Relaxed structures: Fm-3m Cs2GeF6(111) on P-3m1 Er2O2Se(0001)

1 cell of Cs2GeF6(111) on 3 of Er2O2Se(0001), with [1-10] along [1-100]; the film is strained by +4.4% and +4.4% in the plane and −3.1% along its normal. The learned potential PET-MAD placed the film on the substrate, for up to three pairs of terminations. DFT then relaxed up to 6 Å on each side of the interface, with the rest of the substrate held and the rest of the film rigid, and the same atoms of each slab alone.

The interface (8 Cs, 18 Er, 24 F, 4 Ge, 18 O and 9 Se atoms), relaxed in r2SCAN+rVV10:
81
Lattice="0 6.5249 0 -5.6508 -3.2625 0 0 0 51.2" pbc="T T F"
O -1.883 -1.088 6.591
O -3.767 2.175 6.591
O 0 2.175 6.591
Er -3.768 -2.176 7.175
Er -1.885 1.087 7.175
Er -0.001 4.349 7.175
Se -3.767 0.002 9.18
Se 0 0.002 9.18
Se -1.884 3.264 9.18
Er -1.887 -1.089 11.183
Er -3.771 2.174 11.183
Er -0.004 2.174 11.183
O -3.767 -2.175 11.775
O -1.884 1.087 11.775
O 0 4.35 11.775
O -1.884 -1.087 13.458
O -3.767 2.175 13.458
O 0 2.175 13.458
Er -3.767 -2.175 14.015
Er -1.884 1.087 14.015
Er 0 4.35 14.015
Se -3.767 0 15.972
Se 0 0 15.972
Se -1.884 3.263 15.972
Er -1.884 -1.087 17.93
Er -3.767 2.175 17.93
Er 0 2.175 17.93
O -3.767 -2.175 18.486
O -1.884 1.087 18.486
O 0 4.35 18.486
O -1.884 -1.087 20.17
O -3.767 2.175 20.17
O 0 2.175 20.17
Er -3.769 -2.169 20.726
Er -5.644 1.086 20.726
Er -1.888 1.083 20.726
Se -3.768 0 22.675
Se -1.884 3.262 22.694
Se 0.001 6.524 22.69
Er -3.76 2.204 24.644
Er -0.03 2.166 24.641
Er -1.862 5.415 24.64
O -3.793 -2.098 25.201
O -1.937 1.026 25.2
O -5.572 1.07 25.201
F -0.831 2.188 27.514
F -3.331 2.873 27.51
F -1.487 4.696 27.517
Cs -3.769 -0.011 27.786
Ge -1.885 3.251 28.512
F -2.327 1.86 29.593
F -0.461 3.562 29.597
F -2.87 4.327 29.595
Cs -0.002 6.513 29.661
Cs -1.883 3.246 32.313
F -4.973 -1.957 32.438
F -1.482 -0.095 32.437
F -4.84 1.997 32.436
Ge -5.649 3.243 33.478
F -0.808 1.228 34.518
F -4.164 3.322 34.52
F -0.673 5.181 34.52
Cs -3.767 -0.016 34.643
Cs 0 6.508 37.258
F -2.956 -1.266 37.381
F -5.249 -0.095 37.382
F -3.09 1.305 37.383
Ge -3.765 -0.019 38.423
F -4.441 -1.344 39.465
F -2.28 0.059 39.465
F -4.575 1.228 39.464
Cs -1.884 3.247 39.588
Cs -3.775 -0.015 42.216
F -1.138 1.973 42.375
F -3.371 3.228 42.378
F -1.172 4.536 42.379
Ge -1.893 3.244 43.437
F -2.623 1.935 44.439
F -0.395 3.261 44.438
F -2.659 4.527 44.444
Cs -0.006 6.506 44.467

The strained slab of Fm-3m Cs2GeF6(111) alone (8 Cs, 24 F and 4 Ge atoms), relaxed in r2SCAN+rVV10:
36
Lattice="0 6.5249 0 -5.6508 -3.2625 0 0 0 30.24" pbc="T T F"
Cs -3.74 -0.029 6.603
F -1.11 1.937 6.643
F -3.366 3.214 6.64
F -1.132 4.531 6.64
Ge -1.869 3.23 7.644
F -2.596 1.943 8.707
F -0.388 3.242 8.704
F -2.619 4.505 8.703
Cs -5.644 3.23 8.868
Cs -1.861 3.23 11.484
F -4.951 -1.974 11.608
F -1.46 -0.111 11.607
F -4.817 1.98 11.606
Ge -5.627 3.227 12.648
F -0.786 1.211 13.689
F -4.142 3.306 13.69
F -0.651 5.164 13.69
Cs -3.745 -0.032 13.813
Cs -5.628 3.23 16.429
F -2.934 -1.282 16.551
F -5.227 -0.111 16.552
F -3.068 1.289 16.553
Ge -3.743 -0.036 17.593
F -4.419 -1.361 18.635
F -2.258 0.043 18.635
F -4.553 1.211 18.634
Cs -1.862 3.231 18.758
Cs -3.753 -0.031 21.386
F -1.116 1.957 21.545
F -3.349 3.212 21.548
F -1.15 4.52 21.549
Ge -1.871 3.228 22.608
F -2.601 1.919 23.609
Cs -5.635 3.228 23.637
F -0.373 3.245 23.609
F -2.637 4.511 23.614
